Relaxed structures from a DFT study of these cases:
- an N dangling bond (backed by two Si) with added H near the interface of nitrided SiO2 on Si0.75Ge0.25(110) strained to Si
- an N dangling bond (backed by two Si) near the interface of nitrided SiO2 on Si0.75Ge0.25(110) strained to Si

They can include metastable forms and reference structures, such as a clean host or a free molecule. Learned potentials proposed many of the starting structures, and made any amorphous part.

A periodic cell (Ge24H5N8O68Si131, charge +1), relaxed in r2SCAN:
236
Lattice="10.8886 0 0 0 11.5491 0 -0.7137 -0.4219 31.6983" pbc="T T T"
Si 1.346 7.78 0.528
Si 2.511 5.646 0.683
Si 7.754 1.781 0.866
Si 7.954 5.519 0.927
Si 6.684 7.499 0.897
Si 2.807 9.551 0.884
Si 6.538 11.35 0.917
Si 7.955 9.463 1.01
Si 1.239 11.359 1.003
Si 2.342 1.89 1.087
Si 6.505 3.706 1.142
Si 1.062 3.855 1.098
Ge 10.785 7.614 2.615
Si 9.31 1.788 2.717
Si 3.775 5.729 2.74
Si 9.309 5.702 2.829
Si 3.787 1.753 2.94
Si 10.588 3.763 2.948
Ge 5.305 7.541 2.859
Si 3.959 9.505 2.891
Si 9.336 9.52 2.89
Si 5.224 11.436 2.873
Si 10.709 11.423 2.894
Ge 5.097 3.751 2.999
Si 7.944 1.815 4.682
Si 2.491 5.683 4.721
Si 1.129 7.577 4.723
Si 1.139 3.764 4.801
Si 6.62 3.76 4.834
Si 7.98 5.69 4.788
Ge 2.515 9.503 4.799
Ge 7.965 9.509 4.842
Si 6.585 11.465 4.787
Ge 2.463 1.793 4.889
Si 6.599 7.56 4.853
Si 1.091 11.416 4.856
Ge 9.28 1.796 6.689
Si 3.882 5.665 6.66
Si 9.321 5.703 6.718
Si 10.68 7.607 6.694
Ge 3.907 1.822 6.836
Si 5.28 3.771 6.759
Ge 10.696 3.767 6.767
Si 5.23 7.59 6.756
Si 3.895 9.516 6.766
Si 9.312 9.503 6.807
Si 5.275 11.418 6.758
Si 10.656 11.404 6.771
Ge 2.52 5.671 8.641
Si 1.139 7.617 8.644
Ge 1.149 -0.111 8.719
Si 7.941 1.806 8.684
Si 1.155 3.721 8.729
Si 6.596 3.726 8.689
Ge 7.953 5.681 8.675
Si 6.565 7.618 8.704
Si 2.537 9.497 8.692
Si 7.959 9.511 8.73
Si 6.608 11.429 8.702
Si 2.519 1.833 8.775
Si 9.304 1.803 10.618
Si -0.19 3.696 10.646
Ge 5.23 3.745 10.643
Si 3.881 5.701 10.6
Si -0.171 7.641 10.62
Si 5.231 7.604 10.639
Si -0.222 -0.11 10.677
Ge 5.222 -0.12 10.675
Si 3.835 1.817 10.71
Ge 9.366 5.676 10.659
Si 3.842 9.483 10.653
Si 9.322 9.521 10.654
Si 7.943 1.802 12.543
Ge 2.486 5.68 12.531
Si 1.167 -0.116 12.586
Si 1.142 3.701 12.578
Si 6.597 3.702 12.59
Ge 7.936 5.675 12.638
Si 1.122 7.64 12.592
Si 6.55 7.609 12.582
Si 2.526 9.525 12.605
Ge 7.963 9.519 12.633
Si 6.583 -0.087 12.655
Si 2.522 1.795 12.665
Ge 9.28 1.81 14.514
Si 5.237 3.675 14.49
Si -0.244 3.754 14.466
Ge 3.932 5.661 14.492
Si -0.221 7.604 14.539
Si 5.254 7.653 14.526
Si 3.898 9.567 14.538
Ge -0.177 -0.142 14.558
Si 5.291 -0.107 14.644
Si 3.866 1.773 14.629
Si 9.33 5.68 14.578
Si 9.313 9.501 14.614
Si 1.106 3.727 16.346
Si 6.532 3.705 16.414
Si 2.495 5.596 16.368
Ge 1.285 7.624 16.405
Si 6.648 7.682 16.42
Si 2.42 1.814 16.527
Ge 7.935 1.803 16.55
Ge 7.902 5.664 16.52
Si 2.586 9.601 16.484
Si 1.101 -0.13 16.576
Si 8.071 9.528 16.616
Si 6.592 -0.184 16.667
Si 3.902 5.652 18.186
Si 5.197 7.575 18.212
Si 5.187 3.72 18.307
Si -0.153 3.798 18.289
Si 9.45 5.73 18.317
Si 0.012 7.536 18.374
Si 3.742 1.774 18.465
Si 9.354 1.891 18.466
Si 3.789 9.406 18.504
Si -0.247 -0.061 18.557
Si 5.092 -0.104 18.552
Si 9.479 9.391 18.568
O 0.974 4.019 19.501
O 6.313 3.987 19.522
H 8.502 1.964 19.686
O 3.183 5.905 19.657
O 5.977 7.423 19.657
O 2.733 9.016 19.754
O 0.726 0.196 19.88
O 9.084 5.957 19.938
O 8.604 8.993 19.92
N 0.657 7.164 20.017
O 5.663 0.404 20.077
N 3.176 1.381 20.157
Si 1.857 8.111 20.8
Si 1.655 1.074 20.858
Si 10.293 6.379 20.969
Si 4.658 1.263 21.061
Si 1.058 3.949 21.12
Si 5.993 4.03 21.113
Si 3.447 5.704 21.241
Si 5.949 7.086 21.225
O 4.984 2.813 21.385
Si 8.509 8.432 21.438
O 0.885 2.374 21.47
N 5.181 5.534 21.528
O 2.522 4.44 21.658
O 7.458 7.234 21.704
N -0.2 4.918 21.812
O 1.127 9.248 21.782
O 7.354 3.619 21.907
N 2.851 7.194 21.934
O 9.834 7.622 21.93
O 5.223 8.268 22.074
O 1.93 0.195 22.21
O 8.133 9.754 22.272
O 8.225 0.945 22.419
O 4.76 0.587 22.531
Si 1.904 10.259 22.732
Si 7.827 2.46 22.954
Si 3.901 8.122 22.974
O 3.292 9.621 23.199
Si 8.092 11.052 23.187
Si 10.03 4.508 23.36
O 9.216 3.088 23.533
Si 5.6 0.757 23.91
O 6.524 2.13 23.925
O 8.994 5.648 23.851
O 6.704 11.103 24.031
O 9.391 10.837 24.152
O 0.487 4.472 24.276
O 1.177 10.425 24.302
O 4.253 7.608 24.469
O 6.744 6.822 24.7
H 1.874 10.465 25.002
O 4.476 0.637 25.087
Si 8.146 6.13 25.145
Si -0.316 10.632 25.167
Si 5.346 6.974 25.497
Si 0.921 5.194 25.646
O 0.768 6.837 25.605
O 4.809 5.525 25.898
O 9.009 7.283 25.883
O 0.002 0.433 25.959
H 7.862 5 26.038
O -0.281 9.296 26.042
O 2.387 4.656 26.06
Si -0.412 7.69 26.373
Si 4.179 -0.087 26.506
O 4.998 10.098 26.536
O -0.248 4.773 26.689
Si 3.826 4.692 26.841
O 2.608 11.003 26.806
O 5.587 7.721 26.925
O 4.632 3.292 27.04
Si -0.448 0.826 27.48
O 8.969 0.149 27.588
O 4.675 0.822 27.718
O -0.453 2.4 27.707
Si 5.654 9.153 27.665
O 7.177 9.66 27.864
O -0.307 7.458 27.962
Si -0.183 3.953 28.067
Si 4.824 2.307 28.317
O 3.589 5.333 28.312
Si 1.914 10.708 28.303
O 0.655 0.152 28.456
O 1.478 9.176 28.537
Si 8.213 10.66 28.586
O 1.284 4.166 28.679
O 9.623 4.56 29.095
O 4.839 9.192 29.087
O 6.184 2.274 29.182
Si 0.688 7.881 29.168
O 9.381 9.758 29.231
O 3.614 2.712 29.285
Si 2.328 5.221 29.339
O 1.759 6.718 29.427
O 3 11.029 29.461
O 7.437 -0.001 29.68
O 8.587 2.403 29.953
Si 7.252 1.535 30.19
Si 4.011 10.004 30.248
Si 9.134 3.837 30.46
H 2.686 0.981 30.723
N -0.09 8.047 30.7
Si 3.419 3.103 30.845
Si 9.688 9.362 30.769
N 2.64 4.653 30.923
O 8.089 4.801 31.22
O 3.098 9.086 31.228
O 4.968 10.903 31.18
N 2.605 1.733 31.398
O -0.507 3.471 31.391
H 5.069 7.115 31.406
O 8.286 8.957 31.432
O 4.872 3.341 31.485
O -0.559 10.684 31.462

A periodic cell (Ge24H5N8O68Si131, charge +1), relaxed in r2SCAN:
236
Lattice="10.8886 0 0 0 11.5491 0 -0.7137 -0.4219 31.6983" pbc="T T T"
Si 1.342 7.793 0.505
Si 2.524 5.667 0.66
Si 6.728 7.418 0.838
Si 7.834 1.783 0.859
Si 7.997 5.403 0.902
Si 2.795 9.564 0.88
Si 6.59 11.341 0.908
Si 1.217 11.366 0.926
Si 7.959 9.41 0.998
Si 2.388 1.885 1.059
Si 1.115 3.833 1.077
Si 6.511 3.66 1.168
Ge 10.799 7.609 2.597
Si 9.348 1.782 2.733
Si 3.778 5.704 2.73
Si 9.344 5.684 2.794
Ge 5.329 7.5 2.807
Si 3.8 1.701 2.931
Si 10.628 3.757 2.924
Si 3.989 9.488 2.862
Si 9.341 9.507 2.877
Si 5.273 11.417 2.868
Si 10.727 11.407 2.855
Ge 5.086 3.709 3.001
Si 7.955 1.803 4.683
Si 2.508 5.668 4.718
Si 1.147 7.565 4.709
Si 1.164 3.745 4.789
Si 6.625 3.744 4.827
Si 7.991 5.67 4.754
Si 6.607 7.541 4.822
Ge 2.547 9.484 4.781
Ge 7.98 9.489 4.837
Si 1.103 11.387 4.829
Si 6.605 11.446 4.795
Ge 2.474 1.762 4.878
Ge 9.294 1.779 6.686
Si 3.891 5.652 6.66
Si 9.329 5.686 6.694
Si 5.244 7.573 6.739
Si 10.692 7.59 6.682
Ge 3.914 1.804 6.83
Si 5.287 3.756 6.756
Ge 10.709 3.751 6.752
Si 3.908 9.499 6.758
Si 9.32 9.482 6.806
Si 5.286 11.402 6.761
Si 10.666 11.381 6.75
Ge 2.526 5.658 8.642
Si 1.142 7.603 8.64
Si 7.947 1.792 8.681
Si 1.159 3.708 8.724
Si 6.601 3.712 8.687
Ge 7.963 5.666 8.66
Si 6.572 7.602 8.694
Si 2.542 9.482 8.682
Si 7.965 9.495 8.732
Ge 1.151 11.422 8.707
Si 6.614 11.414 8.707
Si 2.522 1.818 8.769
Si 9.303 1.792 10.619
Si -0.189 3.684 10.644
Ge 5.231 3.733 10.644
Si 3.882 5.69 10.605
Si -0.172 7.63 10.619
Si 5.235 7.592 10.633
Si 3.844 9.47 10.645
Si -0.223 -0.122 10.67
Ge 5.224 -0.132 10.681
Si 3.835 1.804 10.708
Ge 9.365 5.664 10.655
Si 9.318 9.509 10.664
Si 7.938 1.794 12.547
Ge 2.481 5.674 12.536
Si 1.162 -0.126 12.581
Si 1.139 3.692 12.58
Si 6.59 3.694 12.598
Ge 7.932 5.666 12.637
Si 1.115 7.633 12.593
Si 6.547 7.602 12.583
Si 2.522 9.515 12.594
Si 6.577 -0.095 12.671
Si 2.518 1.784 12.663
Ge 7.96 9.512 12.652
Ge 9.275 1.804 14.518
Si -0.246 3.748 14.471
Si 5.219 3.673 14.497
Ge 3.915 5.661 14.504
Si -0.229 7.601 14.545
Si 5.247 7.649 14.528
Si 3.886 9.56 14.528
Ge -0.181 -0.148 14.558
Si 3.851 1.769 14.634
Si 9.328 5.672 14.578
Si 9.303 9.498 14.645
Si 5.277 -0.113 14.661
Si 1.089 3.736 16.365
Si 6.517 3.698 16.419
Si 2.479 5.607 16.387
Ge 1.25 7.63 16.429
Si 6.649 7.673 16.418
Si 2.411 1.824 16.536
Ge 7.914 1.794 16.545
Ge 7.89 5.65 16.511
Si 2.574 9.599 16.47
Si 1.096 -0.126 16.575
Si 6.565 -0.188 16.698
Si 8.055 9.528 16.659
Si 3.905 5.654 18.195
Si 5.214 7.572 18.218
Si 5.194 3.728 18.329
Si -0.183 3.798 18.309
Si 9.398 5.719 18.338
Si -0.055 7.528 18.389
Si 3.724 1.797 18.483
Si 9.327 1.888 18.459
Si 3.792 9.39 18.476
Si -0.264 -0.054 18.55
Si 5.057 -0.093 18.6
Si 9.447 9.413 18.645
O 0.939 4.001 19.522
O 6.313 4.017 19.547
O 2.715 8.913 19.649
H 8.466 1.945 19.675
O 3.173 5.874 19.658
O 5.993 7.445 19.665
O 0.707 0.244 19.848
O 9.016 5.959 19.955
N 0.611 7.108 19.995
O 8.606 9.113 20.046
O 5.598 0.414 20.136
N 3.135 1.441 20.154
Si 1.818 8.088 20.743
Si 1.629 1.075 20.874
Si 10.245 6.37 20.977
Si 4.59 1.313 21.092
Si 1.029 3.942 21.145
Si 5.978 4.066 21.141
Si 5.902 7.168 21.249
Si 3.42 5.711 21.252
O 4.941 2.866 21.377
O 0.858 2.372 21.506
N 5.168 5.583 21.547
Si 8.517 8.508 21.557
O 1.073 9.27 21.581
O 2.493 4.446 21.672
N -0.245 4.909 21.826
O 7.389 7.372 21.785
N 2.783 7.188 21.913
O 7.312 3.604 21.96
O 9.807 7.6 21.955
O 5.091 8.354 22.02
O 1.946 0.152 22.155
O 8.268 9.785 22.507
O 4.631 0.691 22.585
O 8.194 0.933 22.618
Si 1.658 10.236 22.725
Si 7.774 2.468 23.049
Si 3.78 8.171 22.955
O 3.037 9.572 23.265
Si 10.011 4.519 23.389
Si 7.996 11.063 23.436
O 9.157 3.132 23.611
O 9.02 5.692 23.907
O 0.592 10.385 23.903
Si 5.466 0.822 23.964
O 6.441 2.164 23.999
O 6.484 11.1 24.053
O 0.501 4.456 24.272
O 4.254 7.611 24.407
O 9.002 10.921 24.697
O 6.789 6.917 24.765
O 4.357 0.776 25.176
Si 8.174 6.179 25.199
Si -0.374 10.621 25.151
O 0.837 6.854 25.542
Si 5.335 7.036 25.46
Si 0.968 5.221 25.603
O 4.832 5.57 25.872
O 0.066 0.394 25.998
O 9.078 7.269 25.981
H 1.019 0.536 26.056
O 2.413 4.649 26.089
H 7.842 5.041 26.067
O -0.226 9.304 26.085
Si -0.315 7.717 26.355
Si 4.046 0.091 26.608
O 4.607 10.145 26.602
O -0.234 4.863 26.655
Si 3.879 4.731 26.83
O 5.476 7.818 26.89
O 2.46 -0.03 27.1
O 4.746 3.362 27.065
Si 5.474 9.248 27.618
O -0.319 2.551 27.745
O 7.003 9.816 27.714
O 8.898 0.28 27.775
O 4.854 0.873 27.767
O -0.093 7.437 27.941
Si -0.143 4.136 28.058
Si 4.979 2.375 28.332
O 3.654 5.389 28.301
Si 10.061 1.202 28.391
Si 1.769 10.998 28.516
O 1.364 9.438 28.626
Si 8.091 10.627 28.558
O 1.257 4.464 28.742
O 0.468 0.376 28.895
O 9.559 4.527 29.092
O 4.783 9.274 29.108
O 6.393 2.345 29.178
Si 0.789 7.997 29.166
O 9.233 9.67 29.175
O 3.755 2.762 29.293
Si 2.424 5.412 29.357
O 1.992 6.961 29.469
O 2.949 -0.387 29.622
O 8.947 2.041 29.718
O 7.345 -0.109 29.75
Si 7.352 1.453 30.169
Si 3.979 10.072 30.286
Si 9.236 3.66 30.404
N -0.081 8.049 30.663
Si 9.655 9.325 30.712
H 2.836 1.052 30.76
Si 3.477 3.185 30.832
N 2.721 4.747 30.912
O 8.053 4.387 31.196
O 3.103 9.108 31.246
O 4.959 10.948 31.219
O -0.412 3.306 31.319
H 5.119 7.055 31.344
N 2.629 1.831 31.378
O 8.296 8.887 31.431
O -0.597 10.672 31.384
O 4.934 3.371 31.483

A periodic cell (Ge24H5N8O68Si131, charge +1), relaxed in r2SCAN:
236
Lattice="10.8886 0 0 0 11.5491 0 -0.7137 -0.4219 31.6983" pbc="T T T"
Si 1.34 7.774 0.52
Si 2.52 5.644 0.68
Si 7.764 1.773 0.862
Si 7.96 5.504 0.922
Si 6.692 7.486 0.893
Si 2.801 9.542 0.883
Si 6.56 11.336 0.941
Si 7.967 9.446 1.022
Si 1.231 11.353 0.968
Si 2.342 1.884 1.078
Si 6.509 3.696 1.137
Si 1.071 3.855 1.089
Ge 10.791 7.601 2.614
Si 9.317 1.78 2.714
Si 3.78 5.722 2.737
Si 9.314 5.691 2.823
Si 3.782 1.741 2.937
Si 10.596 3.755 2.939
Ge 5.309 7.534 2.853
Si 3.958 9.496 2.888
Si 9.347 9.506 2.895
Si 5.224 11.428 2.877
Si 10.714 11.413 2.873
Ge 5.096 3.738 2.991
Si 7.947 1.806 4.678
Si 2.497 5.672 4.719
Si 1.135 7.566 4.721
Si 6.62 3.75 4.827
Si 1.143 3.754 4.797
Si 7.981 5.679 4.781
Si 6.601 7.551 4.849
Ge 2.518 9.493 4.797
Ge 7.968 9.5 4.843
Si 1.092 11.406 4.842
Si 6.587 11.456 4.789
Ge 2.465 1.781 4.888
Ge 9.282 1.787 6.686
Si 3.885 5.656 6.66
Si 9.321 5.693 6.713
Si 10.681 7.597 6.69
Ge 3.909 1.812 6.835
Si 5.282 3.761 6.755
Ge 10.698 3.758 6.762
Si 5.232 7.58 6.754
Si 3.897 9.507 6.763
Si 9.314 9.493 6.808
Si 5.278 11.408 6.761
Si 10.658 11.394 6.76
Ge 2.522 5.663 8.641
Si 1.14 7.609 8.641
Si 7.942 1.798 8.681
Si 1.156 3.713 8.726
Si 6.597 3.717 8.686
Ge 7.955 5.672 8.672
Si 6.567 7.609 8.702
Si 2.538 9.488 8.687
Si 7.961 9.502 8.733
Ge 1.149 11.429 8.711
Si 6.611 11.42 8.704
Si 2.519 1.824 8.772
Si 9.304 1.796 10.616
Si -0.189 3.688 10.644
Ge 5.23 3.738 10.641
Si 3.882 5.695 10.6
Si -0.172 7.634 10.618
Si 5.233 7.597 10.638
Si 3.844 9.476 10.646
Si -0.223 -0.117 10.671
Ge 5.224 -0.128 10.676
Si 3.836 1.809 10.706
Ge 9.366 5.668 10.657
Si 9.32 9.513 10.661
Si 7.942 1.797 12.542
Ge 2.486 5.677 12.532
Si 1.167 -0.123 12.579
Si 1.145 3.695 12.575
Si 6.595 3.698 12.59
Ge 7.936 5.669 12.636
Si 1.121 7.636 12.588
Si 6.551 7.604 12.583
Si 2.526 9.518 12.595
Ge 7.965 9.514 12.647
Si 6.583 -0.092 12.66
Si 2.523 1.787 12.658
Ge 9.284 1.806 14.51
Si 5.23 3.675 14.487
Si -0.239 3.751 14.464
Ge 3.925 5.662 14.496
Si -0.221 7.603 14.537
Si 5.257 7.65 14.529
Si 3.896 9.561 14.526
Ge -0.175 -0.146 14.553
Si 5.287 -0.112 14.647
Si 3.863 1.77 14.623
Si 9.335 5.675 14.572
Si 9.313 9.498 14.635
Si 1.103 3.737 16.351
Si 6.533 3.699 16.404
Si 2.493 5.608 16.379
Ge 1.266 7.63 16.415
Si 6.661 7.673 16.419
Si 2.42 1.824 16.517
Ge 7.93 1.796 16.54
Ge 7.905 5.651 16.508
Si 2.585 9.599 16.468
Si 1.107 -0.126 16.565
Si 8.071 9.525 16.65
Si 6.586 -0.189 16.675
Si 3.919 5.657 18.186
Si 5.227 7.575 18.219
Si 5.206 3.729 18.305
Si -0.159 3.792 18.297
Si 9.424 5.715 18.326
Si 3.744 1.794 18.45
Si -0.027 7.526 18.377
Si -0.245 -0.057 18.541
Si 9.346 1.886 18.454
Si 3.804 9.394 18.472
Si 5.08 -0.094 18.56
Si 9.472 9.409 18.627
O 0.976 3.988 19.504
O 6.327 4.013 19.525
H 8.492 1.949 19.674
O 3.194 5.879 19.654
O 6 7.457 19.673
O 2.74 8.935 19.672
O 0.731 0.225 19.844
O 9.046 5.955 19.947
N 0.643 7.111 19.989
O 8.641 9.101 20.038
O 5.639 0.421 20.088
N 3.165 1.431 20.127
Si 1.847 8.084 20.747
Si 1.664 1.065 20.849
Si 4.627 1.304 21.048
Si 10.283 6.351 20.959
Si 1.066 3.927 21.125
Si 5.999 4.061 21.116
Si 3.449 5.705 21.244
Si 5.934 7.156 21.252
O 4.975 2.851 21.368
O 0.895 2.358 21.492
N 5.195 5.573 21.537
Si 8.568 8.48 21.537
O 1.102 9.253 21.621
O 2.525 4.436 21.661
N -0.212 4.886 21.801
O 7.427 7.363 21.773
O 7.343 3.608 21.927
N 2.816 7.181 21.915
O 9.85 7.572 21.951
O 1.989 0.148 22.14
O 5.141 8.326 22.062
O 4.681 0.648 22.528
O 8.218 0.925 22.513
O 8.379 9.756 22.511
Si 1.739 10.235 22.715
Si 7.802 2.453 22.987
Si 3.817 8.143 22.972
O 3.107 9.57 23.261
Si 10.024 4.49 23.351
Si 8.052 11.073 23.35
O 9.191 3.086 23.566
Si 5.521 0.775 23.898
O 6.484 2.123 23.946
O 9.008 5.644 23.854
O 0.727 10.42 23.959
O 6.558 11.067 23.988
O 0.491 4.436 24.259
O 4.244 7.585 24.439
O 9.097 11.04 24.613
O 6.752 6.815 24.698
O 4.418 0.678 25.104
Si 8.144 6.107 25.143
Si -0.365 10.53 25.084
Si 5.337 6.973 25.465
Si 0.93 5.17 25.618
O 0.776 6.807 25.581
O 4.811 5.524 25.892
O 9.014 7.233 25.918
H 7.845 4.964 26.015
O -0.288 9.259 26.048
O 0.21 0.311 26.053
O 2.39 4.625 26.054
H 1.218 0.208 26.171
Si -0.397 7.655 26.362
Si 4.13 -0.032 26.521
O 4.782 10.068 26.575
O -0.245 4.755 26.665
Si 3.833 4.686 26.828
O 2.517 -0.308 26.911
O 5.577 7.738 26.89
O 4.643 3.288 27.036
O 9.001 0.129 27.547
Si -0.446 0.818 27.589
Si 5.592 9.162 27.638
O 4.753 0.82 27.721
O -0.41 2.393 27.672
O 7.103 9.741 27.766
O -0.251 7.433 27.952
Si -0.177 3.965 28.053
Si 4.857 2.315 28.317
O 3.594 5.324 28.301
Si 1.912 10.748 28.407
Si 8.179 10.653 28.537
O 0.626 0.167 28.595
O 1.48 9.211 28.559
O 1.277 4.192 28.683
O 9.603 4.535 29.067
O 4.855 9.164 29.104
O 6.217 2.311 29.186
Si 0.712 7.881 29.168
O 9.317 9.72 29.195
O 3.632 2.695 29.28
Si 2.342 5.232 29.339
O 1.807 6.743 29.439
O 3.042 11.032 29.512
O 7.44 0.012 29.634
O 8.631 2.367 29.952
Si 7.268 1.536 30.186
Si 4.044 9.972 30.276
Si 9.143 3.822 30.449
N -0.096 8.041 30.682
Si 9.672 9.35 30.738
H 2.772 0.961 30.769
Si 3.432 3.104 30.838
N 2.651 4.652 30.916
O 8.084 4.77 31.207
O 3.111 9.064 31.238
O 5.004 10.873 31.196
N 2.619 1.737 31.401
O -0.481 3.492 31.368
H 5.085 7.11 31.397
O 8.285 8.954 31.432
O -0.554 10.677 31.408
O 4.888 3.342 31.471

A periodic cell (Ge24H5N8O68Si131, charge -1), relaxed in r2SCAN:
236
Lattice="10.8886 0 0 0 11.5491 0 -0.7137 -0.4219 31.6983" pbc="T T T"
Si 1.404 7.745 0.471
Si 2.593 5.624 0.625
Si 7.81 1.713 0.936
Si 7.973 5.45 0.912
Si 6.719 7.444 0.888
Si 2.841 9.524 0.87
Si 6.583 11.29 0.927
Si 2.351 1.88 1.023
Si 8.001 9.4 0.996
Si 1.264 11.331 0.962
Si 1.112 3.875 1.081
Si 6.534 3.64 1.16
Ge -0.057 7.575 2.583
Si 3.824 5.697 2.715
Si 9.35 1.754 2.758
Si 9.343 5.669 2.807
Si 3.794 1.72 2.902
Si 10.63 3.736 2.934
Ge 5.341 7.514 2.854
Si 3.979 9.471 2.889
Si 9.377 9.478 2.88
Si 5.243 11.4 2.866
Si 10.747 11.386 2.877
Ge 5.123 3.707 3.011
Si 7.973 1.786 4.703
Si 2.527 5.654 4.697
Si 1.151 7.54 4.706
Si 1.169 3.737 4.791
Si 6.644 3.729 4.841
Si 8.007 5.659 4.769
Si 6.629 7.534 4.847
Ge 2.537 9.466 4.795
Ge 7.995 9.484 4.83
Si 1.114 11.38 4.847
Si 6.605 11.438 4.781
Ge 2.487 1.758 4.866
Si 3.901 5.642 6.649
Ge 9.301 1.77 6.702
Si 9.338 5.676 6.705
Si 5.253 7.564 6.749
Si 10.699 7.579 6.679
Ge 3.922 1.796 6.821
Si 5.298 3.747 6.759
Ge 10.72 3.743 6.757
Si 3.913 9.488 6.76
Si 9.33 9.477 6.801
Si 5.294 11.392 6.753
Si 10.677 11.377 6.763
Ge 2.535 5.653 8.632
Si 1.149 7.597 8.636
Si 7.955 1.786 8.689
Si 1.168 3.702 8.726
Si 6.606 3.705 8.691
Ge 7.968 5.659 8.665
Si 6.578 7.596 8.702
Si 2.552 9.475 8.684
Si 7.973 9.49 8.725
Ge 1.162 11.416 8.713
Si 6.62 11.408 8.7
Si 2.533 1.813 8.764
Si 9.31 1.789 10.623
Si -0.181 3.681 10.645
Ge 5.236 3.731 10.643
Si 3.885 5.688 10.598
Si -0.165 7.627 10.614
Si 5.241 7.588 10.639
Si 3.849 9.467 10.646
Si -0.215 -0.125 10.671
Ge 5.23 -0.135 10.673
Si 3.839 1.802 10.704
Ge 9.371 5.66 10.655
Si 9.325 9.506 10.656
Si 7.943 1.794 12.545
Ge 2.487 5.673 12.53
Si 1.166 -0.127 12.582
Si 1.143 3.692 12.582
Si 6.594 3.694 12.593
Ge 7.938 5.665 12.635
Si 1.119 7.632 12.589
Si 6.549 7.6 12.588
Si 2.527 9.513 12.593
Ge 7.964 9.511 12.639
Si 6.581 -0.095 12.662
Si 2.523 1.784 12.658
Ge 9.276 1.807 14.516
Si 5.226 3.673 14.489
Si -0.244 3.752 14.472
Ge 3.92 5.661 14.498
Si -0.226 7.603 14.538
Si 5.252 7.649 14.535
Si 3.891 9.561 14.526
Ge -0.181 -0.145 14.553
Si 3.855 1.77 14.627
Si 9.328 5.675 14.575
Si 9.305 9.499 14.627
Si 5.282 -0.112 14.65
Si 1.091 3.74 16.365
Si 6.519 3.702 16.41
Si 2.485 5.61 16.378
Ge 1.258 7.631 16.415
Si 6.647 7.675 16.432
Si 2.41 1.828 16.523
Ge 7.916 1.798 16.542
Ge 7.894 5.653 16.509
Si 2.571 9.606 16.46
Si 1.093 -0.12 16.569
Si 8.058 9.53 16.635
Si 6.566 -0.186 16.685
Si 3.9 5.662 18.194
Si 5.202 7.586 18.231
Si 5.19 3.739 18.312
Si -0.179 3.799 18.313
Si 9.411 5.724 18.327
Si -0.033 7.529 18.379
Si -0.263 -0.051 18.547
Si 3.714 1.804 18.471
Si 9.328 1.891 18.456
Si 3.779 9.402 18.468
Si 5.05 -0.085 18.575
Si 9.459 9.406 18.603
O 0.929 4.007 19.529
O 6.318 4.053 19.508
O 3.163 5.864 19.649
O 2.706 8.931 19.642
H 8.464 1.949 19.668
O 5.94 7.491 19.693
O 0.705 0.244 19.842
O 9.028 5.965 19.935
N 0.621 7.122 19.984
O 8.589 9.064 19.965
O 5.601 0.427 20.097
N 3.127 1.437 20.133
Si 1.821 8.103 20.755
Si 1.627 1.071 20.879
Si 10.254 6.373 20.969
Si 4.593 1.327 21.06
Si 5.984 4.092 21.109
Si 1.015 3.949 21.162
O 4.949 2.883 21.305
Si 3.412 5.713 21.251
Si 5.887 7.18 21.281
O 0.854 2.371 21.494
N 5.161 5.589 21.526
Si 8.521 8.512 21.502
O 1.08 9.28 21.595
O 2.491 4.443 21.661
N -0.252 4.924 21.825
O 7.395 7.384 21.752
O 7.325 3.648 21.906
N 2.785 7.192 21.901
O 9.811 7.619 21.916
O 5.094 8.333 22.098
O 1.936 0.146 22.154
O 8.31 9.839 22.373
O 4.621 0.715 22.54
O 8.213 0.996 22.471
Si 1.669 10.235 22.759
Si 7.794 2.506 22.99
Si 3.765 8.14 23.015
O 3.052 9.568 23.263
Si 8.03 11.124 23.292
Si 9.998 4.579 23.422
O 9.159 3.168 23.578
Si 5.501 0.822 23.903
O 6.467 2.17 23.917
O 8.97 5.736 23.894
O 6.523 11.108 23.887
O 0.627 10.361 23.951
O 0.471 4.548 24.291
O 4.162 7.547 24.455
O 9.042 11.032 24.531
O 6.666 6.832 24.686
O 4.442 0.724 25.116
Si -0.4 10.673 25.134
Si 8.064 6.168 25.185
O 0.507 6.981 25.433
Si 5.247 6.883 25.486
Si 0.887 5.389 25.631
O 4.816 5.397 25.814
O 0.069 0.421 25.973
H 7.794 4.997 26.022
O 8.835 7.331 26.011
O 2.367 5.23 26.102
O -0.447 9.388 26.111
H 3.262 3.159 26.367
Si -0.551 7.789 26.36
O 5 10.17 26.535
Si 4.228 0.027 26.566
O -0.271 4.861 26.676
Si 3.862 4.46 26.776
O 5.478 7.721 26.886
O 2.69 11.186 26.976
O 5.297 3.574 27.372
Si -0.424 0.825 27.461
O 8.987 0.147 27.631
O -0.473 2.411 27.633
Si 5.623 9.155 27.613
O 4.912 0.929 27.695
O -0.257 7.479 27.926
O 7.158 9.639 27.867
Si -0.215 3.965 27.996
O 3.601 5.17 28.275
Si 5.109 2.386 28.391
Si 1.934 10.787 28.363
O 0.638 0.187 28.522
O 1.523 9.23 28.572
Si 8.247 10.602 28.567
O 1.211 4.155 28.707
O 9.536 4.486 29.034
Si 0.759 7.882 29.106
O 4.827 9.212 29.065
Si 2.342 5.188 29.246
O 9.401 9.658 29.195
O 3.769 2.64 29.278
O 6.328 2.174 29.445
O 1.826 6.715 29.377
O 2.992 11.059 29.58
O 7.566 -0.129 29.787
O 8.789 2.254 30.11
Si 7.433 1.4 30.312
Si 4.038 10.003 30.252
Si 9.166 3.794 30.436
H 2.738 0.965 30.699
N -0.027 8.007 30.668
Si 9.725 9.297 30.729
Si 3.464 3.088 30.787
N 2.669 4.633 30.865
O 8.053 4.698 31.193
O 5.024 10.868 31.199
O 3.17 9.057 31.26
N 2.618 1.732 31.355
O -0.443 3.661 31.392
H 5.092 7.071 31.41
O 8.348 8.867 31.442
O -0.546 10.626 31.446
O 4.857 3.336 31.558
